Relaxed structures from a DFT study of these cases:
- an O vacancy near the interface of amorphous HfO2 on amorphous InGaZn4O7
- an O vacancy with added 2 H near the interface of amorphous HfO2 on amorphous InGaZn4O7

They can include metastable forms and reference structures, such as a clean host or a free molecule. Learned potentials proposed many of the starting structures, and made any amorphous part.

A periodic cell (Ga11H2Hf40In11O156Zn44, charge +1, net moment 1 μB), relaxed in HSE06:
264
Lattice="11 0 0 0 11 0 0 0 26.5684" pbc="T T T"
O 4.491 8.616 0.117
O 10.945 7.227 0.545
O 2.974 6.523 0.655
In 1.453 2.62 0.85
O 6.929 9.044 0.937
Zn 7.376 7.118 1.094
Zn 0.136 10.955 1.181
O 6.182 5.582 1.306
O 1.833 10.005 1.329
Zn 5.852 1.838 1.427
Zn 2.909 8.432 1.372
O 1.319 4.579 1.484
O 5.16 10.991 1.506
In 8.022 10.665 1.703
O 10.839 1.736 2.045
Zn 4.428 6.026 1.965
Zn 3.303 0.115 2.132
Zn 10.263 7.699 2.282
O 7.722 1.581 2.409
O 2.584 1.903 2.474
O 5.316 3.315 2.547
Zn 5.593 9.201 2.464
O 8.872 4.204 2.723
Zn 6.879 4.393 2.72
Ga 9.266 2.447 2.833
O 8.455 7.27 2.782
O 4.271 7.876 2.809
Zn 1.508 5.215 3.259
O 3.468 5.507 3.647
O 7.041 10.002 3.605
O 0.125 6.512 3.714
Zn 0.968 1.917 3.753
In 3.718 3.246 3.761
O 10.307 9.166 3.887
O 3.946 10.624 3.983
In 8.974 5.729 4.197
Zn 5.744 0.262 4.406
O 9.957 1.904 4.528
O 1.732 3.583 4.464
Ga 3.713 7.181 4.505
Zn 8.233 8.729 4.461
O 7.023 4.914 4.642
O 2.217 8.377 4.609
Zn 10.157 10.951 4.718
Ga 0.432 7.969 4.822
O 4.995 2.111 5.046
O 1.262 0.338 5.107
Ga 2.738 10.08 5.191
Zn 6.343 3.394 5.54
O 8.255 7.225 5.683
O 5.058 7.452 5.695
O 9.992 4.972 5.894
Zn 0.991 4.691 5.974
Zn 9.543 3.07 6.147
Zn 6.486 6.173 6.136
O 8.893 10.428 6.091
O 2.255 6.059 6.441
O 6.007 10.891 6.382
O 0.039 7.96 6.594
Ga 1.171 1.365 6.678
Zn 4.656 1.332 6.788
O 7.75 2.44 6.75
Zn 5.351 9.03 6.793
Ga 7.682 0.527 6.943
O 5.335 4.543 6.931
O 3.344 9.608 6.884
O 0.429 2.998 6.955
O 2.835 1.182 7.43
In 9.435 6.593 7.355
Zn 10.161 9.592 7.383
Zn 3.665 5.293 7.532
O 0.105 0.301 7.732
Zn 1.893 7.567 7.68
O 7.608 5.558 8.005
O 6.334 8.363 8.381
O 5.239 2.04 8.518
In 6.558 3.689 8.464
Ga 2.671 10.47 8.481
O 7.71 0.27 8.749
O 10.677 5.6 8.749
Zn 0.641 3.909 8.757
O 9.385 8.407 8.763
O 1.468 9.09 8.846
O 3.496 6.9 8.918
O 2.601 4.149 8.963
Zn 3.317 2.359 9.239
Ga 0.253 0.933 9.465
Zn 4.63 8.367 9.501
Zn 5.749 0.55 9.622
In 6.736 6.478 9.647
O 4.197 10.265 9.615
O 2.049 0.768 9.848
O 10.694 2.599 9.839
In 7.702 9.359 9.817
O 5.365 4.905 10.067
In 10.939 8.957 10.305
Zn 8.272 1.368 10.433
O 7.374 3.133 10.418
O 10.122 10.882 10.398
In 3.32 5.51 10.499
Ga 10.28 5.942 10.486
O 8.433 6.13 10.897
O 6.068 8.008 10.886
O 6.915 -0.001 11.094
O 4.08 2.093 11.064
O 0.526 7.147 11.077
Zn 5.581 3.347 11.393
O 8.937 8.878 11.499
Zn 8.435 4.277 11.647
In 3.338 10.993 11.551
O 10.434 4.571 11.727
Zn 10.777 2.64 11.798
O 1.605 9.822 11.949
O 2.312 4.613 12.12
O 3.717 6.926 12.097
Zn 2.061 7.971 12.176
O 9.089 1.612 12.299
Zn 9.425 10.631 12.251
Zn 2.762 2.681 12.431
Zn 8.306 7.401 12.562
Ga 5.168 7.965 12.598
O 4.718 9.754 12.603
Zn 6.379 10.796 12.945
O 1.031 1.852 13.004
Zn 0.573 5.455 13.091
O 5.155 4.02 13.192
O 6.548 7.039 13.438
O 3.73 0.956 13.477
O 8.195 4.111 13.574
Zn 3.496 5.118 13.661
Zn 1.052 10.884 13.71
O 6.549 1.625 13.791
O 1.398 7.135 13.786
Ga 8.275 2.282 13.863
O 9.556 6.674 13.897
O 10.211 9.99 13.887
Zn 6.504 5.095 13.988
Zn 10.752 8.138 14.33
O 7.173 9.601 14.291
O 2.972 3.214 14.435
Zn 4.083 10.278 14.623
Hf 4.821 2.243 14.698
O 10.945 4.282 14.659
O 4.521 8.215 14.737
O 2.191 9.75 14.916
Hf 1.153 2.71 15.013
O 9.3 1.533 15.188
Hf 9.293 5.272 15.36
Hf 2.579 7.73 15.424
Hf 8.743 10.344 15.378
O 3.107 5.774 15.476
Hf 6.517 7.851 15.529
O 0.973 0.882 15.633
O 7.281 5.903 15.626
O 4.784 0.698 16.037
O 5.121 3.78 16.06
O 8.476 8.358 16.116
O 0.646 7.965 16.161
O 8.214 3.778 16.256
O 7.548 0.468 16.571
O 10.246 10.015 16.626
O 1.853 3.32 16.842
Hf 1.307 10.283 16.873
O 5.401 6.561 17.025
O 5.881 9.103 17.015
Hf 3.409 4.636 17.145
Hf 8.754 2.074 17.223
O 9.831 6.036 17.151
O 2.901 8.752 17.208
Hf 6.61 4.712 17.383
Hf 10.088 8.051 17.448
Hf 5.858 0.065 17.68
O 1.952 0.683 18.108
O 10.271 3.505 18.068
Hf 4.493 7.927 18.181
O 10.159 1.035 18.316
O 7.263 2.843 18.338
O 3.017 6.217 18.369
Hf 0.927 2.292 18.534
O 4.906 4.245 18.519
O 0.318 9.393 18.641
O 7.695 5.809 18.769
O 8.762 8.652 18.931
O 7.499 0.25 19.031
O 4.737 9.869 18.981
O 5.108 1.467 19.235
O 2.341 3.775 19.249
Hf 9.566 5.075 19.194
O 0.364 6.855 19.373
Hf 9.377 10.593 19.571
O 5.651 7.412 19.831
Hf 4.207 3.2 20.102
Hf 1.885 5.655 20.106
Hf 7.22 1.953 20.308
Hf 7.683 7.647 20.278
Hf 1.078 8.736 20.349
O 8.666 3.606 20.392
O 0.644 1.969 20.541
O 2.418 10.27 20.64
Hf 4.374 10.94 20.585
O 10.96 4.654 20.737
O 2.764 7.553 20.699
O 8.993 1.094 20.858
O 9.018 6.381 20.922
O 5.924 3.375 21.118
O 10.899 10.312 21.052
O 3.356 1.633 21.218
O 3.614 4.971 21.216
O 8.391 9.498 21.319
O 6.182 0.494 21.453
Hf 10.022 2.7 21.583
Hf 4.72 7.35 21.657
Hf 1.596 0.697 21.872
O 4.753 9.411 21.912
O 0.024 7.948 22.053
O 6.735 7.953 22.145
O 1.451 5.892 22.321
Hf 10.268 5.855 22.428
O 5.787 5.853 22.646
O 7.887 2.492 22.697
Hf 6.654 10.005 22.704
Hf 9.946 9.835 22.842
O 10.84 1.125 22.962
O 1.771 3.201 22.966
Hf 6.569 4.02 22.97
O 1.533 9.733 23.093
O 10.345 3.913 23.206
Hf 2.98 4.63 23.152
O 8.305 5.43 23.426
O 3.635 7.286 23.381
Hf 1.63 7.699 23.412
O 4.646 3.442 23.628
O 8.333 10.816 23.626
O 8.925 8.119 23.658
O 2.321 0.958 23.856
Hf 7.107 7.015 24.04
O 5.773 0.578 24.275
O 0.066 6.626 24.44
Hf 0.56 2.451 24.498
O 6.176 8.885 24.518
Hf 7.791 1.499 24.656
Hf 4.056 1.863 24.86
Zn 9.165 4.125 24.89
O 2.533 5.642 24.882
O 10.741 9.628 24.86
O 7.189 3.548 24.974
O 9.568 2.116 25.13
Hf 1.813 10.408 25.11
O 5.62 6.096 25.233
O 2.167 8.366 25.274
Hf 9.884 7.9 25.447
Hf 3.957 7.156 25.47
O 2.409 2.893 25.599
H 8.765 9.736 25.708
O 0.049 4.125 25.768
O 3.692 10.995 25.756
O 8.202 6.913 25.88
O 0.793 0.905 26.107
H 8.291 9.266 26.072
Hf 5.618 10.219 26.051
Zn 5.925 4.395 26.262
O 7.295 0.484 26.395
O 5.081 2.618 26.372
Hf 1.14 5.697 26.392

A periodic cell (Ga11H2Hf40In11O156Zn44), relaxed in HSE06:
264
Lattice="11 0 0 0 11 0 0 0 26.5684" pbc="T T T"
O 3.102 6.433 0.568
O 0.034 6.999 0.561
In 1.348 2.526 0.89
H 9.64 9.058 0.854
O 6.856 9.13 1.01
O 2.099 9.96 0.96
Zn 7.337 7.215 1.13
O 6.21 5.632 1.252
Zn 3.009 8.344 1.284
O 5.296 0.137 1.472
Zn 5.639 2.076 1.529
O 1.47 4.517 1.457
In 7.775 10.827 1.887
Zn 3.309 0.087 2.001
O 10.692 1.984 2.012
Zn 4.369 5.734 1.976
Zn 10.081 8.011 2.162
O 7.467 1.867 2.381
O 2.538 1.821 2.477
O 5.02 3.654 2.509
Zn 5.524 9.177 2.538
H 9.421 10.922 2.581
O 8.791 4.334 2.67
Zn 6.817 4.451 2.707
O 4.268 7.782 2.726
Ga 9.137 2.566 2.784
O 8.345 7.342 2.838
Zn 1.344 5.215 3.214
Zn 0.786 1.86 3.668
O 3.288 5.526 3.692
O 0.011 6.493 3.7
O 6.874 10.005 3.718
In 3.511 3.248 3.787
O 3.89 10.52 3.864
O 10.232 9.096 3.952
In 8.931 5.783 4.169
Zn 5.587 0.278 4.443
O 1.543 3.544 4.43
Ga 3.654 7.201 4.421
Zn 9.842 10.966 4.426
O 9.757 1.942 4.494
Zn 8.141 8.698 4.452
O 6.958 4.912 4.633
O 2.149 8.359 4.584
Ga 0.368 7.915 4.811
O 1.215 0.366 5.04
O 4.871 2.127 5.003
Ga 2.64 10.091 5.104
Zn 6.232 3.41 5.51
O 8.148 7.223 5.719
O 4.966 7.468 5.657
Zn 0.863 4.651 5.943
O 9.882 4.97 5.899
O 8.812 10.486 6.04
Zn 9.426 3.068 6.101
Zn 6.398 6.187 6.089
O 5.902 10.925 6.406
O 2.103 5.974 6.532
Ga 1.076 1.339 6.616
O 10.969 7.93 6.596
Zn 4.548 1.357 6.783
O 7.629 2.457 6.754
Zn 5.259 9.04 6.763
O 3.287 9.697 6.81
Ga 7.596 0.543 6.918
O 0.299 2.952 6.949
O 5.27 4.557 6.924
In 9.363 6.569 7.346
Zn 10.061 9.591 7.264
O 2.737 1.236 7.425
Zn 3.586 5.261 7.521
O 0.12 0.213 7.723
Zn 1.75 7.474 7.721
O 7.568 5.523 8.039
In 6.517 3.668 8.436
O 6.266 8.358 8.351
Ga 2.602 10.463 8.434
O 5.171 2.046 8.513
O 7.662 0.267 8.726
Zn 0.58 3.892 8.718
O 9.317 8.423 8.718
O 10.639 5.606 8.752
O 3.456 6.863 8.922
O 1.478 9.027 8.867
O 2.535 4.123 8.985
Zn 3.244 2.333 9.234
Ga 0.219 0.907 9.433
Zn 4.569 8.351 9.462
Zn 5.706 0.533 9.573
In 6.686 6.45 9.648
O 4.153 10.253 9.571
O 2.009 0.732 9.841
O 10.655 2.569 9.824
In 7.637 9.347 9.784
O 5.327 4.874 10.075
In 10.864 8.921 10.219
Zn 8.238 1.34 10.424
O 7.344 3.105 10.41
O 10.098 10.857 10.384
In 3.29 5.479 10.492
Ga 10.243 5.915 10.492
O 8.396 6.102 10.905
O 6.019 7.987 10.86
O 4.041 2.063 11.059
O 0.463 7.153 11.084
O 6.863 10.987 11.068
Zn 5.554 3.308 11.37
O 8.879 8.864 11.47
In 3.334 10.966 11.525
Zn 8.408 4.241 11.633
O 10.414 4.541 11.723
Zn 10.765 2.606 11.777
O 1.616 9.819 11.972
O 2.289 4.587 12.122
O 3.689 6.893 12.112
Zn 2.025 7.958 12.153
Zn 9.427 10.593 12.234
O 9.077 1.575 12.29
Zn 2.749 2.653 12.43
Zn 8.29 7.383 12.548
Ga 5.149 7.936 12.579
O 4.711 9.726 12.595
Zn 6.378 10.764 12.928
O 1.018 1.831 13
Zn 0.577 5.424 13.075
O 5.154 3.989 13.178
O 6.53 7.019 13.43
O 3.743 0.928 13.478
O 8.193 4.081 13.57
Zn 3.502 5.102 13.632
Zn 1.06 10.851 13.696
O 6.557 1.592 13.791
O 1.395 7.112 13.779
Ga 8.281 2.251 13.859
O 9.547 6.658 13.879
O 10.209 9.962 13.878
Zn 6.498 5.068 13.978
Zn 10.752 8.111 14.321
O 7.176 9.586 14.291
O 2.977 3.188 14.429
O 10.954 4.262 14.65
Zn 4.088 10.256 14.614
Hf 4.829 2.213 14.687
O 4.526 8.205 14.75
O 2.198 9.726 14.917
Hf 1.154 2.682 15
O 9.316 1.515 15.186
Hf 9.296 5.248 15.333
Hf 2.588 7.702 15.415
Hf 8.753 10.316 15.379
O 3.13 5.749 15.451
Hf 6.521 7.833 15.528
O 0.986 0.857 15.634
O 7.287 5.88 15.609
O 4.804 0.686 16.047
O 5.152 3.764 16.04
O 8.485 8.333 16.108
O 0.66 7.942 16.153
O 8.234 3.757 16.255
O 7.571 0.449 16.577
O 10.263 9.983 16.622
O 1.876 3.277 16.824
Hf 1.322 10.254 16.863
O 5.431 6.556 17.024
O 5.893 9.09 17.023
Hf 3.431 4.595 17.109
O 9.842 6.01 17.119
Hf 8.782 2.054 17.227
O 2.907 8.732 17.203
Hf 6.636 4.702 17.373
Hf 10.111 8.02 17.446
Hf 5.88 0.049 17.687
O 1.99 0.633 18.118
O 10.314 3.478 18.055
Hf 4.497 7.915 18.181
O 10.198 1.009 18.307
O 7.298 2.843 18.341
O 3.027 6.183 18.305
Hf 0.967 2.251 18.524
O 4.934 4.231 18.492
O 0.342 9.372 18.649
O 7.738 5.814 18.765
O 8.782 8.645 18.904
O 7.535 0.249 19.042
O 4.729 9.867 18.988
O 5.143 1.452 19.234
O 2.382 3.748 19.207
Hf 9.633 5.067 19.171
O 0.364 6.809 19.304
Hf 9.418 10.576 19.589
O 5.685 7.402 19.802
Hf 1.917 5.639 20.049
Hf 4.241 3.181 20.075
Hf 7.724 7.581 20.217
Hf 7.274 1.967 20.316
Hf 1.125 8.734 20.347
O 8.724 3.611 20.374
O 0.724 1.944 20.538
O 2.833 7.538 20.583
Hf 4.427 10.941 20.61
O 0.027 4.626 20.708
O 9.052 1.113 20.841
O 2.483 10.213 20.812
O 9.084 6.359 20.899
O 5.957 3.398 21.093
O 10.954 10.312 21.065
O 3.404 1.623 21.227
O 3.626 4.94 21.157
O 8.462 9.471 21.288
O 6.234 0.51 21.473
Hf 10.111 2.711 21.543
Hf 4.757 7.374 21.63
O 4.882 9.404 21.886
Hf 1.649 0.699 21.958
O 0.08 7.922 21.997
O 6.833 7.889 22.102
O 1.5 5.893 22.282
Hf 10.312 5.87 22.428
O 7.887 2.526 22.644
O 5.74 5.86 22.59
Hf 6.827 9.941 22.593
O 1.833 3.148 22.934
Hf 6.573 4.093 22.937
Hf 10.068 9.819 22.909
O 10.882 1.171 22.956
Hf 3.021 4.612 23.081
O 10.377 3.917 23.188
O 1.297 9.717 23.284
O 8.339 5.484 23.394
O 3.66 7.412 23.351
Hf 1.633 7.677 23.454
O 8.416 10.889 23.508
O 4.689 3.452 23.616
O 9.028 8.195 23.738
O 2.365 0.904 23.938
Hf 7.226 7.092 24.066
O 5.872 0.705 24.424
O 0.061 6.675 24.423
O 6.35 8.985 24.443
Hf 7.755 1.547 24.493
Hf 0.638 2.463 24.486
O 2.56 5.654 24.762
Hf 4.074 1.908 24.912
O 7.274 3.593 24.929
Zn 9.219 4.151 24.878
O 9.592 2.054 25.119
O 5.71 6.134 25.15
O 10.578 9.806 25.117
O 2.132 8.304 25.319
Hf 4.008 7.122 25.41
Hf 1.903 10.379 25.43
O 2.415 2.911 25.642
O 0.04 4.101 25.727
Hf 9.945 7.946 25.662
O 3.821 0.06 25.788
O 8.219 7.022 25.919
O 0.737 0.964 26.084
Hf 5.761 10.215 26.067
Zn 9.831 0.344 26.152
Zn 6.041 4.473 26.234
O 7.786 0.32 26.299
O 5.129 2.747 26.368
Hf 1.228 5.604 26.379
O 4.575 8.636 26.503

A periodic cell (Ga11H2Hf40In11O156Zn44), relaxed in HSE06:
264
Lattice="11 0 0 0 11 0 0 0 26.5684" pbc="T T T"
O 4.573 8.627 0.064
O 3.096 6.517 0.535
O 0.145 6.968 0.493
In 1.508 2.584 0.842
H 9.419 8.532 0.807
O 7.033 9.169 0.866
Zn 7.396 7.205 1.038
O 1.857 10.042 1.126
In 8.585 10.672 1.055
Zn 0.072 10.957 1.138
Zn 2.928 8.447 1.221
O 6.212 5.605 1.271
Zn 5.993 1.742 1.412
O 1.545 4.536 1.452
O 5.118 10.989 1.456
Zn 4.463 6.092 1.89
Zn 3.284 0.099 2.073
O 10.904 1.854 2.079
Zn 10.142 7.64 2.093
Zn 5.678 9.287 2.316
O 7.794 1.233 2.444
O 2.625 1.885 2.474
O 5.418 3.193 2.575
O 8.808 4.083 2.738
Zn 6.861 4.418 2.686
O 4.323 7.961 2.715
Ga 9.232 2.321 2.824
O 8.359 7.211 2.835
Zn 1.499 5.246 3.208
H 7.405 10.824 3.31
O 3.492 5.562 3.575
O 0.063 6.495 3.626
Zn 0.971 1.948 3.749
In 3.726 3.286 3.669
O 6.943 10.067 3.763
O 10.236 9.152 3.909
O 3.834 10.593 3.959
In 8.949 5.668 4.172
O 1.747 3.621 4.427
Ga 3.754 7.262 4.376
Zn 8.269 8.652 4.389
Zn 5.511 0.294 4.507
O 9.926 1.871 4.548
O 6.975 4.915 4.627
O 2.174 8.34 4.557
Zn 10.117 10.932 4.697
Ga 0.375 7.932 4.758
O 1.217 0.328 5.102
O 4.896 2.15 5.081
Ga 2.648 10.045 5.183
Zn 6.292 3.404 5.522
O 5.039 7.494 5.638
O 8.218 7.199 5.691
Zn 0.963 4.657 5.945
O 9.963 4.944 5.874
Zn 9.502 3.042 6.124
Zn 6.451 6.192 6.094
O 8.846 10.444 6.099
O 5.921 10.915 6.436
O 2.177 6.009 6.507
O 0.006 7.945 6.55
Ga 1.127 1.336 6.674
O 7.695 2.441 6.747
Zn 4.593 1.394 6.833
Zn 5.295 9.03 6.8
Ga 7.627 0.526 6.939
O 0.393 2.973 6.942
O 5.322 4.572 6.932
O 3.275 9.579 6.871
In 9.415 6.57 7.333
Zn 10.108 9.57 7.345
O 2.785 1.163 7.451
Zn 3.635 5.277 7.522
O 0.095 0.255 7.742
Zn 1.842 7.543 7.67
O 7.611 5.536 8.027
O 6.303 8.353 8.371
O 5.207 2.061 8.549
In 6.551 3.687 8.451
Ga 2.632 10.445 8.479
O 7.671 0.265 8.747
Zn 0.622 3.899 8.733
O 10.655 5.589 8.741
O 9.358 8.396 8.751
O 3.485 6.886 8.92
O 1.45 9.051 8.859
O 2.578 4.127 8.971
Zn 3.272 2.34 9.265
Ga 0.232 0.911 9.465
Zn 4.608 8.353 9.503
Zn 5.725 0.539 9.612
In 6.721 6.465 9.644
O 4.174 10.253 9.6
O 10.681 2.583 9.824
In 7.675 9.348 9.808
O 2.024 0.742 9.863
O 5.354 4.892 10.07
In 10.903 8.933 10.289
Zn 8.25 1.349 10.437
O 7.363 3.117 10.413
O 10.096 10.865 10.397
In 3.31 5.495 10.487
Ga 10.259 5.92 10.477
O 8.417 6.113 10.901
O 6.053 7.994 10.881
O 4.066 2.069 11.072
O 0.496 7.131 11.082
O 6.892 10.985 11.09
Zn 5.571 3.327 11.377
O 8.913 8.863 11.489
Zn 8.419 4.258 11.642
In 3.329 10.97 11.551
O 10.42 4.55 11.716
Zn 10.763 2.621 11.783
O 1.599 9.801 11.947
O 2.297 4.598 12.104
O 3.709 6.904 12.101
Zn 2.047 7.95 12.165
O 9.079 1.591 12.299
Zn 9.413 10.61 12.251
Zn 2.747 2.666 12.42
Zn 8.301 7.385 12.561
Ga 5.161 7.945 12.604
O 4.717 9.735 12.593
Zn 6.378 10.776 12.946
O 1.022 1.827 12.982
Zn 0.564 5.442 13.075
O 5.152 4.002 13.176
O 6.545 7.018 13.435
O 3.725 0.928 13.478
O 8.189 4.09 13.568
Zn 3.495 5.106 13.629
Zn 1.052 10.853 13.7
O 6.55 1.608 13.788
O 1.399 7.115 13.781
Ga 8.278 2.263 13.873
O 9.56 6.654 13.885
O 10.212 9.963 13.878
Zn 6.497 5.072 13.987
Zn 10.756 8.114 14.338
O 7.188 9.584 14.281
O 2.965 3.193 14.412
O 10.944 4.26 14.637
Zn 4.085 10.259 14.623
Hf 4.817 2.225 14.682
O 4.531 8.204 14.727
O 2.194 9.719 14.9
Hf 1.144 2.682 14.988
O 9.323 1.518 15.186
Hf 9.296 5.249 15.347
O 3.123 5.752 15.442
Hf 2.589 7.705 15.419
Hf 8.757 10.316 15.38
Hf 6.527 7.834 15.533
O 0.992 0.852 15.613
O 7.289 5.883 15.615
O 4.789 0.687 16.03
O 5.127 3.765 16.032
O 8.488 8.337 16.113
O 8.22 3.751 16.238
O 0.665 7.931 16.16
O 7.553 0.457 16.546
O 10.274 9.98 16.61
O 1.851 3.291 16.806
Hf 1.328 10.265 16.865
O 5.417 6.57 17.007
O 5.892 9.099 17.01
Hf 3.409 4.606 17.107
O 9.843 6.018 17.126
Hf 8.758 2.052 17.229
O 2.915 8.754 17.189
Hf 6.624 4.707 17.372
Hf 10.119 8.029 17.46
Hf 5.87 0.062 17.671
O 10.282 3.488 18.05
O 1.979 0.665 18.097
Hf 4.497 7.923 18.177
O 10.185 1.011 18.289
O 7.274 2.857 18.331
O 3.014 6.204 18.297
Hf 0.937 2.272 18.509
O 4.911 4.249 18.482
O 0.347 9.392 18.646
O 7.714 5.804 18.739
O 8.78 8.669 18.906
O 7.533 0.282 19.004
O 4.726 9.877 18.963
O 5.114 1.466 19.201
O 2.354 3.772 19.189
Hf 9.589 5.078 19.17
O 0.355 6.846 19.312
Hf 9.4 10.593 19.593
O 5.685 7.425 19.799
Hf 1.897 5.658 20.048
Hf 4.216 3.191 20.058
Hf 7.248 1.976 20.307
Hf 7.711 7.66 20.26
O 8.696 3.626 20.372
Hf 1.102 8.748 20.353
O 0.67 1.958 20.513
O 2.814 7.551 20.581
Hf 4.39 10.957 20.571
O 10.994 4.652 20.707
O 2.439 10.257 20.718
O 9.026 1.126 20.832
O 9.057 6.396 20.882
O 5.929 3.406 21.068
O 10.909 10.305 21.073
O 3.368 1.644 21.197
O 3.599 4.931 21.166
O 8.402 9.499 21.291
O 6.209 0.507 21.415
Hf 10.069 2.725 21.553
Hf 4.738 7.379 21.625
Hf 1.602 0.719 21.904
O 4.818 9.427 21.854
O 0.055 7.934 22.034
O 6.776 7.935 22.121
O 1.492 5.905 22.264
Hf 10.286 5.872 22.412
O 7.86 2.515 22.618
O 5.728 5.871 22.613
Hf 6.705 9.999 22.651
O 10.835 1.148 22.949
O 1.726 3.144 22.889
Hf 6.555 4.067 22.923
Hf 10.018 9.805 22.931
Hf 2.959 4.562 23.076
O 10.337 3.939 23.187
O 1.389 9.746 23.174
O 8.292 5.45 23.334
O 3.654 7.481 23.327
Hf 1.631 7.675 23.446
O 4.647 3.431 23.581
O 8.363 10.825 23.58
O 8.965 8.145 23.727
O 2.33 0.948 23.874
Hf 7.17 7.034 24.034
O 5.776 0.6 24.208
O 0.084 6.607 24.399
Hf 7.791 1.534 24.528
Hf 0.55 2.447 24.496
O 6.196 8.894 24.471
O 2.6 5.72 24.718
Hf 4.08 1.878 24.859
O 7.198 3.582 24.909
Zn 9.169 4.147 24.879
O 10.686 9.631 24.999
O 9.553 2.117 25.085
O 5.67 6.096 25.189
Hf 1.812 10.411 25.189
O 2.193 8.38 25.29
Hf 4.043 7.208 25.372
O 2.436 3.004 25.542
Hf 9.936 7.849 25.587
O 3.727 0.01 25.726
O 0.035 4.091 25.75
O 8.231 6.827 25.845
Hf 5.662 10.247 26.001
O 0.833 0.991 26.093
Zn 5.948 4.396 26.242
O 7.27 0.587 26.288
Hf 1.291 5.559 26.315
O 5.116 2.613 26.374
